Relaxed structures: amorphous C41Si39N13O7 at 2.547 g/cm³

A learned potential made each cell by melting and quenching, and DFT then relaxed it at 0 K.

A cell of the glass, at a fixed density (C40N12O7Si38), relaxed in r2SCAN+rVV10:
97
Lattice="10.6018 0 0 0 10.6018 0 0 0 10.6018" pbc="T T T"
Si 8.118 5.119 0.014
C 4.539 3.397 0.122
N 8.211 3.378 0.413
N 8.525 0.877 0.588
C 1.278 4.682 0.636
Si 5.886 7.483 0.59
Si 8.494 9.731 0.619
C 2.201 8.017 0.845
C 3.293 0.172 1.132
C 2.213 0.916 1.353
C 4.135 3.279 1.374
N 9.785 8.824 1.429
C 0.28 2.634 1.513
N 8.855 5.93 1.499
C 7.15 8.5 1.55
Si 8.983 2.246 1.585
C 4.659 6.349 1.564
C 0.552 4.189 1.687
C 1.222 1.514 1.998
Si 8.645 7.572 2.042
Si 0.823 8.467 2.029
Si 3.474 7.597 2.209
C 3.752 3.512 2.602
Si 4.369 0.054 2.714
Si 10.142 5.429 2.654
N 6.117 0.187 2.963
Si 4.269 5.242 2.985
N 8.382 2.137 3.242
C 0.459 6.988 3.195
Si 6.371 9.079 3.184
C 4.406 8.857 3.311
Si 1.711 0.759 3.709
C 1.446 9.446 3.659
N 3.454 0.986 3.823
Si 2.242 6.371 3.762
Si 6.883 1.373 3.903
C 8.863 7.919 3.94
N 5.749 2.594 4.07
Si 4.034 2.555 4.233
N 9.688 4.766 4.159
C 10.262 7.891 4.175
Si 8.697 3.38 4.439
C 5.291 5.249 4.448
C 7.74 8.628 4.618
C 0.374 9.077 4.594
Si 3.079 8.807 4.763
Si 6.431 3.931 4.964
C 0.874 1.374 5.167
C 2.956 7.015 5.378
N 7.224 0.797 5.559
Si 4.721 6.344 5.719
Si 10.587 10.524 5.792
C 3.372 3.111 5.86
Si 9.734 5.138 5.914
Si 8.29 10.06 5.905
Si 6.974 7.397 5.971
C 9.34 3.288 6.177
O 3.034 9.689 6.214
Si 1.814 2.384 6.287
C 8.134 5.988 6.434
N 6.204 3.257 6.605
Si 7.178 1.875 6.946
N 0.427 5.867 6.87
Si 2.034 6.558 6.935
C 8.913 2.496 7.205
Si 4.611 3.624 7.157
O 0.64 10.273 7.308
C 4.682 5.565 7.471
Si 2.054 9.52 7.568
O 1.744 7.965 7.69
C 7.849 5.689 7.815
C 6.579 8.136 7.757
O 9.593 7.975 7.895
C 1.397 2.49 8.146
C 3.365 5.878 8.135
Si 8.28 8.912 8.064
Si 10.166 6.488 8.314
Si 6.22 6.295 8.405
C 9.408 2.432 8.53
C 6.774 1.296 8.706
Si 5.461 9.41 8.666
C 5.474 0.818 8.86
C 0.116 2.659 8.854
C 8.774 5.465 8.851
O 2.659 9.946 9.026
Si 4.213 2.337 9.188
C 2.349 2.352 9.17
C 3.28 5.866 9.495
O 0.52 6.722 9.592
O 8.322 9.402 9.628
Si 8.1 2.023 9.838
C 6.397 5.949 10.204
C 4.878 8.687 10.169
Si 1.06 3.017 10.4
Si 1.806 6.356 10.499
Si 3.209 9.339 10.502
Si 4.697 5.302 10.6

A cell of the glass, at a fixed density (C42N14O7Si40), relaxed in r2SCAN+rVV10:
103
Lattice="10.807 0 0 0 10.807 0 0 0 10.807" pbc="T T T"
O 5.18 4.841 0.393
C 0.753 7.777 0.388
C 8.114 7.952 0.55
C 5.878 9.705 0.523
C 3.281 0.472 0.707
C 9.323 7.148 0.663
Si 8.431 3.532 0.809
C 10.311 0.935 1.237
Si 1.862 4.951 1.15
Si 1.979 10.062 1.219
Si 6.777 1.73 1.338
C 5.818 8.603 1.41
C 2.603 3.254 1.455
C 7.039 7.788 1.538
C 0.444 0.108 1.803
C 9.671 6.71 1.939
Si 4.369 1.33 2.102
Si 0.736 6.77 2.143
Si 9.717 2.255 2.519
C 3.359 2.847 2.516
C 7.315 6.939 2.652
C 2.667 9.224 2.732
Si 4.493 8.547 2.816
C 8.697 6.674 3.005
N 4.425 6.897 3.266
Si 7.719 1.295 3.423
O 4.734 0.631 3.544
Si 0.469 10.719 3.678
Si 5.986 6.293 3.752
C 1.762 9.291 3.805
C 5.56 4.446 3.922
C 1.355 6.873 3.927
C 0.158 2.758 3.97
Si 3.687 3.931 4.047
Si 3.099 6.15 4.088
C 6.48 3.576 4.241
N 7.206 10.594 4.273
C 9.109 6.436 4.351
Si 5.48 10.191 4.361
C 0.573 1.518 4.526
N 9.962 9.968 4.534
C 7.32 2.662 4.636
C 0.394 3.956 4.726
Si 10.79 5.741 4.764
C 1.393 8.204 4.806
N 6.335 6.945 5.372
Si 8.47 10.198 5.384
N 3.255 3.432 5.727
Si 10.582 8.841 5.693
N 3.455 6.466 5.815
Si 8.064 6.979 5.772
C 0.848 1.565 6.03
O 5.064 10.26 6.005
Si 1.446 3.352 6.167
Si 7.383 2.11 6.424
N 0.429 6.333 6.416
Si 2.003 7.213 6.388
C 8.775 8.629 6.431
N 8.562 0.784 6.475
Si 5.076 6.456 6.471
N 5.6 1.999 6.628
Si 4.627 3.444 6.835
N 5.652 4.864 6.926
Si 4.633 0.625 7.121
N 8.413 5.897 7.11
Si 1.967 0.554 7.173
Si 10.192 0.844 7.183
C 0.351 9.879 7.37
Si 7.205 4.824 7.711
Si 10.085 6 7.7
N 7.85 3.179 7.752
O 5.016 7.429 7.792
N 2.32 7.877 7.962
C 1.055 3.8 8.056
Si 9.403 8.921 8.229
C 3.932 3.337 8.538
C 10.455 4.402 8.584
Si 0.966 8.646 8.742
C 1.939 4.706 8.847
Si 3.827 7.874 8.8
C 10.152 1.581 8.902
Si 1.17 2.024 8.922
C 10.357 7.417 8.901
Si 9.169 3.134 9.002
C 4.891 1.028 9.081
C 3.243 4.502 9.103
C 3.995 2.239 9.344
O 6.975 5.2 9.294
O 3.909 9.393 9.326
Si 6.446 1.935 9.664
C 9.256 9.713 9.807
Si 0.546 5.249 10.058
O 3.911 7.007 10.169
Si 9.434 0.611 10.321
C 10.47 7.04 10.412
Si 4.509 10.512 10.361
Si 6.548 4.224 10.549
C 7.504 0.708 10.605
Si 3.771 5.446 10.608
N 1.393 8.785 10.644
C 8.156 9.152 10.617
Si 2.686 2.067 10.733
C 7.119 10.082 10.779

A cell of the glass, at a fixed density (C40N12O7Si38), relaxed in r2SCAN+rVV10:
97
Lattice="10.6018 0 0 0 10.6018 0 0 0 10.6018" pbc="T T T"
C 0.968 8.096 0.378
C 6.737 8.557 0.456
Si 6.769 0.761 0.582
N 3.324 9.496 0.577
O 9.454 5.181 0.79
C 6.3 6.01 0.814
C 6.95 7.33 1.248
C 6.367 9.67 1.157
O 0.008 10.543 1.274
C 7.114 3.44 1.441
C 6.937 2.167 1.863
Si 0.89 7.806 2.166
Si 3.25 9.64 2.348
C 7.702 7.417 2.434
Si 6.576 4.904 2.461
Si 9.522 5.345 2.454
O 0.151 6.463 2.634
O 9.963 3.877 2.948
N 4.472 8.503 2.9
Si 5.846 9.57 2.92
Si 0.385 10.466 2.866
C 3.647 0.708 3.18
C 7.907 6.105 3.153
C 1.179 1.417 3.282
C 1.736 8.926 3.273
C 9.167 10.468 3.444
C 8.725 1.155 3.614
C 2.567 1.597 3.595
Si 10.241 2.393 3.638
Si 7.928 9.045 3.648
C 5.132 0.53 3.749
Si 6.826 1.784 3.693
C 5.837 4.559 4.229
Si 4.035 7.528 4.256
Si 4.052 5.087 4.657
C 2.439 8.541 4.675
Si 6.814 6.107 4.838
Si 3.045 2.991 4.896
C 6.458 3.266 5.064
O 10.307 2.77 5.192
C 5.055 0.134 5.293
C 5.536 7.579 5.444
N 7.863 8.946 5.42
C 0.188 6.468 5.629
Si 3.274 9.918 5.788
Si 4.948 1.973 5.934
Si 1.125 8.016 5.894
C 10.476 5.359 6.05
Si 6.235 9.329 5.983
C 0.108 9.477 6.144
C 7.339 3.879 6.199
C 7.479 5.248 6.324
Si 0.204 3.61 6.44
C 2.05 0.519 6.517
C 0.721 0.102 6.563
C 2.09 3.589 6.573
C 3.761 5.537 6.555
Si 9.009 9.216 6.679
Si 4.773 7.11 7.088
C 2.725 4.847 7.161
N 8.746 0.186 7.367
C 3.678 8.905 7.412
Si 2.528 2.002 7.544
N 9.819 2.779 7.639
Si 10.18 1.015 7.715
C 4.38 1.749 7.745
C 1.533 7.68 7.717
Si 8.143 3.244 7.788
Si 7.71 6.147 7.923
C 6.309 9.799 7.952
C 8.681 7.754 8.089
C 2.572 8.477 8.265
Si 4.559 10.38 8.26
Si 7.543 0.479 8.519
N 7.038 2.16 8.466
C 6.023 6.822 8.525
Si 2.049 5.95 8.571
Si 10.461 7.491 8.683
Si 5.437 2.497 9.08
N 8.32 4.633 9.085
N 0.369 5.803 9.112
Si 6.99 8.429 9.089
N 0.201 0.702 9.318
Si 1.313 1.97 9.619
N 5.488 4.169 9.616
N 3.344 6.455 9.783
Si 5.066 5.893 9.868
Si 10.055 4.633 9.959
C 10.598 8.605 10.138
C 8.183 0.318 10.168
O 0.435 3.323 10.181
Si 2.709 8.158 10.178
Si 3.783 0.385 10.33
N 5.284 1.334 10.405
Si 9.851 10.354 10.444
Si 7.022 4.444 10.471
O 2.554 1.48 10.597

A cell of the glass, at a fixed density (C42N14O7Si40), relaxed in r2SCAN+rVV10:
103
Lattice="10.807 0 0 0 10.807 0 0 0 10.807" pbc="T T T"
C 4.687 4.559 0.128
N 7.782 1.242 0.463
C 0.338 3.967 0.487
C 3.605 4.041 0.645
Si 10.492 5.822 0.743
C 0.348 0.09 0.821
Si 2.012 10.023 0.832
Si 6.602 6.349 0.943
C 6.563 8.204 1.096
C 7.693 9.149 1.087
N 1.928 8.343 1.197
Si 4.688 0.43 1.619
C 8.897 8.907 1.758
N 2.995 0.109 1.909
Si 8.763 1.569 1.854
C 5.515 8.529 1.919
Si 10.706 3.015 2.033
Si 4.415 3.514 2.141
Si 10.023 10.458 2.264
C 5.295 6.182 2.392
N 4.957 1.944 2.491
C 4.709 7.431 2.469
Si 9.455 7.195 2.596
C 2.252 8.115 2.573
C 5.526 9.863 2.563
O 7.83 2.534 2.888
C 1.413 2.441 3.004
C 5.026 4.911 3.058
C 3.46 7.866 3.149
O 9.945 4.002 3.174
Si 2.067 0.729 3.281
O 10.602 7.609 3.749
C 1.744 3.426 3.845
C 0.515 10.364 3.793
C 5.912 9.885 3.872
Si 8.851 3.145 4.043
Si 1.111 8.547 3.963
Si 5.584 1.805 4.151
C 6.734 0.239 4.282
C 5.448 4.719 4.402
C 1.936 4.406 4.628
C 3.532 8.185 4.631
Si 8.27 6.867 4.714
C 2.973 0.754 4.928
C 7.956 10.772 4.855
C 5.606 3.475 5.043
C 0.065 0.274 5.129
O 8.18 4.105 5.13
Si 6.082 6.423 5.125
Si 5.304 8.63 5.147
C 4.279 0.995 5.214
Si 9.314 1.217 5.238
C 2.35 8.138 5.338
C 2.059 5.315 5.535
Si 8.469 9.08 5.481
O 9.099 6.211 6.054
Si 1.583 0.747 6.154
Si 8.613 4.724 6.583
C 2.218 6.053 6.599
N 5.629 9.617 6.597
Si 5.061 0.501 6.821
C 2.191 7.603 6.772
C 10.35 10.549 6.758
Si 5.779 3.304 6.9
C 9.649 9.159 6.909
C 9.533 1.068 7.116
N 1.519 2.223 7.087
O 9.902 3.909 7.143
N 6.389 1.62 7.178
Si 6.171 6.416 7.394
C 0.98 10.354 7.399
Si 0.644 8.515 7.504
N 4.121 3.503 7.627
C 7.014 4.669 7.637
Si 10.689 2.533 7.69
Si 3.401 5.062 7.856
N 4.535 6.344 7.919
N 3.919 0.722 8.12
Si 7.832 1.002 8.06
Si 6.173 8.843 8.088
Si 2.962 2.245 8.189
Si 3.515 7.669 8.382
Si 9.119 8.847 8.793
N 4.631 8.888 8.939
C 7.525 10.036 8.946
O 8.517 7.369 9.226
Si 0.991 10.424 9.25
C 2.397 5.42 9.395
C 0.139 8.712 9.395
Si 7.212 4.448 9.508
Si 4.095 10.455 9.491
C 2.352 6.772 9.582
N 2.25 2.504 9.667
Si 8.14 2.363 9.946
Si 10.458 2.602 10.007
N 2.52 10.174 10.024
Si 8.573 6.129 10.345
C 0.194 0.829 10.469
Si 2.033 3.94 10.48
C 5.814 5.121 10.559
Si 1.058 7.519 10.679
N 5.226 0.119 10.781
Si 7.021 10.572 10.755

A cell of the glass, at a fixed density (C40N12O7Si38), relaxed in r2SCAN+rVV10:
97
Lattice="10.6018 0 0 0 10.6018 0 0 0 10.6018" pbc="T T T"
C 2.575 7.658 0.14
C 4.987 1.667 0.387
C 9.387 8.596 0.447
Si 3.877 0.091 0.458
C 5.441 9.599 0.537
O 1.157 2.791 0.642
Si 9.666 10.493 0.636
C 10.317 7.612 0.659
N 5.903 4.512 1.038
Si 6.426 0.596 1.153
C 8.974 3.071 1.256
Si 4.849 3.164 1.481
Si 1.374 7.934 1.536
O 3.327 3.697 1.663
Si 1.931 2.975 2.062
O 1.804 9.385 2.153
C 9.923 0.838 2.297
C 9.572 2.166 2.325
C 8.497 3.888 2.336
Si 6.769 4.342 2.547
O 1.726 6.704 2.531
Si 2.91 10.584 2.54
O 2.195 1.5 2.758
C 6.422 1.452 2.971
O 1.175 4.089 2.98
C 5.721 2.781 3.092
C 9.163 3.192 3.377
O 10.32 8.834 3.416
Si 1.346 5.592 3.645
C 7.717 7.877 3.757
C 7.179 9.193 3.814
Si 9.912 10.403 3.845
C 7.27 1.033 3.982
N 3.687 10.132 4.05
C 7.976 10.37 3.953
N 6.474 5.099 4.068
N 4.934 7.456 4.417
Si 9.458 7.796 4.377
Si 5.231 9.207 4.447
Si 6.553 6.768 4.54
C 10.498 6.181 4.702
Si 5.588 3.74 4.844
N 2.577 5.384 4.849
C 7.466 1.902 5.178
Si 8.937 3.124 5.237
Si 3.894 6.427 5.383
C 0.547 0.129 5.466
Si 2.656 10.385 5.487
C 0.037 5.523 5.909
C 6.306 2.259 6.012
C 9.657 8.682 6.043
N 5.584 9.722 6.122
Si 1.683 4.621 6.188
C 4.86 4.949 6.183
Si 0.17 1.92 6.293
C 6.969 7.107 6.38
C 0.006 9.61 6.395
N 1.655 2.902 6.478
C 2.561 8.866 6.53
N 3.53 0.886 6.56
C 3.037 7.589 6.586
Si 5.281 0.728 6.701
C 8.201 4.341 6.785
Si 6.496 5.495 7.064
Si 8.569 7.751 7.205
Si 6.094 8.498 7.282
Si 9.525 5.621 7.426
Si 2.818 2.076 7.548
Si 7.433 2.828 7.519
C 8.48 1.259 7.642
Si 4.133 4.63 7.898
Si 1.167 9.179 7.86
C 9.745 1.789 7.962
C 2.236 5.137 7.956
Si 2.098 6.998 8.053
N 4.158 2.943 8.295
N 5.845 0.689 8.367
C 7.642 8.86 8.421
Si 7.529 0.107 8.732
C 5.439 5.664 8.778
N 1.848 1.598 8.891
C 1.207 4.594 8.897
C 0.015 5.314 9.032
N 9.918 2.37 9.184
Si 5.022 7.489 9.154
Si 5.413 2.133 9.274
C 6.962 3.215 9.305
Si 0.967 2.867 9.648
Si 1.62 0.055 9.745
C 3.193 7.449 9.672
Si 6.584 4.931 10.062
Si 8.406 2.414 10.245
C 7.924 6.173 10.161
Si 7.719 7.998 10.185
C 8.003 0.6 10.544
Si 9.634 5.894 10.498
C 5.939 8.479 10.583

A cell of the glass, at a fixed density (C42N14O7Si40), relaxed in r2SCAN+rVV10:
103
Lattice="10.807 0 0 0 10.807 0 0 0 10.807" pbc="T T T"
C 7.206 8.47 0.001
Si 9.093 8.553 0.045
C 2.267 8.846 0.041
N 3.042 0.703 0.152
Si 6.243 10.119 0.202
C 5.469 2.453 0.971
Si 0.306 3.534 0.971
C 9.27 3.623 1.078
N 4.132 4.849 1.052
Si 5.908 7.878 1.098
Si 3.165 10.01 1.109
Si 5.808 4.294 1.186
Si 6.962 1.351 1.348
N 0.539 1.771 1.322
Si 8.237 5.116 1.305
C 4.944 9.404 1.438
C 8.592 2.37 1.62
C 9.468 7.909 1.734
C 8.995 6.674 2.132
Si 4.148 2.149 2.343
C 0.962 4.707 2.257
C 1.527 5.87 2.275
Si 10.033 1.501 2.4
Si 3.939 5.946 2.401
C 2.362 6.886 2.433
C 6.969 4.462 2.628
C 5.558 6.947 2.552
N 2.457 10.09 2.695
N 9.406 10.805 3.087
Si 7.699 2.874 3.234
Si 9.786 9.106 3.176
C 6.619 1.281 3.278
Si 5.304 8.625 3.319
C 2.814 2.67 3.391
Si 2.159 8.464 3.417
C 5.086 1.166 3.615
Si 6.113 5.626 3.725
C 10.381 2.822 3.816
Si 1.353 3.7 3.797
C 7.039 9.175 3.834
N 4.432 5.163 3.912
C 8.158 8.426 3.924
Si 7.815 0.04 3.977
Si 3.653 10.571 4.005
Si 8.808 6.687 4.081
C 0.359 8.207 4.076
C 9.168 3.034 4.442
C 3.789 8.724 4.39
C 10.597 7.072 4.644
Si 3.839 2.136 4.811
N 1.847 4.933 5.029
C 7.357 5.94 5.072
N 3.249 0.637 5.448
Si 3.562 4.983 5.375
O 8.217 0.191 5.572
Si 0.666 5.921 5.847
N 3.869 3.355 6.047
Si 3.672 8.066 6.107
Si 9.442 3.195 6.301
N 4.163 6.407 6.293
C 0.435 0.866 6.441
C 7.212 5.896 6.454
C 0.206 2.176 6.568
C 0.758 10.487 6.675
C 10.265 4.823 6.848
C 1.913 8.245 6.804
C 1.742 9.639 7.032
Si 3.274 10.702 6.989
N 4.37 9.335 7.11
Si 7.925 10.763 7.143
C 1.159 3.029 7.232
C 1.135 7.165 7.162
Si 5.478 6.098 7.388
Si 8.748 5.704 7.468
O 7.019 9.485 7.474
Si 3.06 2.889 7.553
C 0.622 4.245 7.632
O 7.142 1.298 7.654
O 9.276 10.554 8.036
N 3.521 1.243 8.087
Si 5.609 9.159 8.24
Si 7.98 2.578 8.29
C 4.962 4.699 8.363
N 5.735 7.429 8.558
C 3.517 4.355 8.715
Si 1.658 4.853 9.048
C 8.641 6.693 8.97
Si 0.674 7.077 8.987
Si 6.192 3.823 9.349
Si 9.802 0.431 9.418
O 8.988 1.862 9.425
C 9.7 7.365 9.531
N 5.327 10.376 9.536
O 0.585 0.748 9.565
Si 4.261 0.991 9.641
Si 6.933 6.897 9.712
C 1.664 8.223 9.986
C 4.965 2.612 10.332
C 1.638 3.451 10.432
Si 3.491 3.864 10.512
O 9.476 10.147 10.608
Si 1.474 1.543 10.705
C 6.841 5.222 10.694
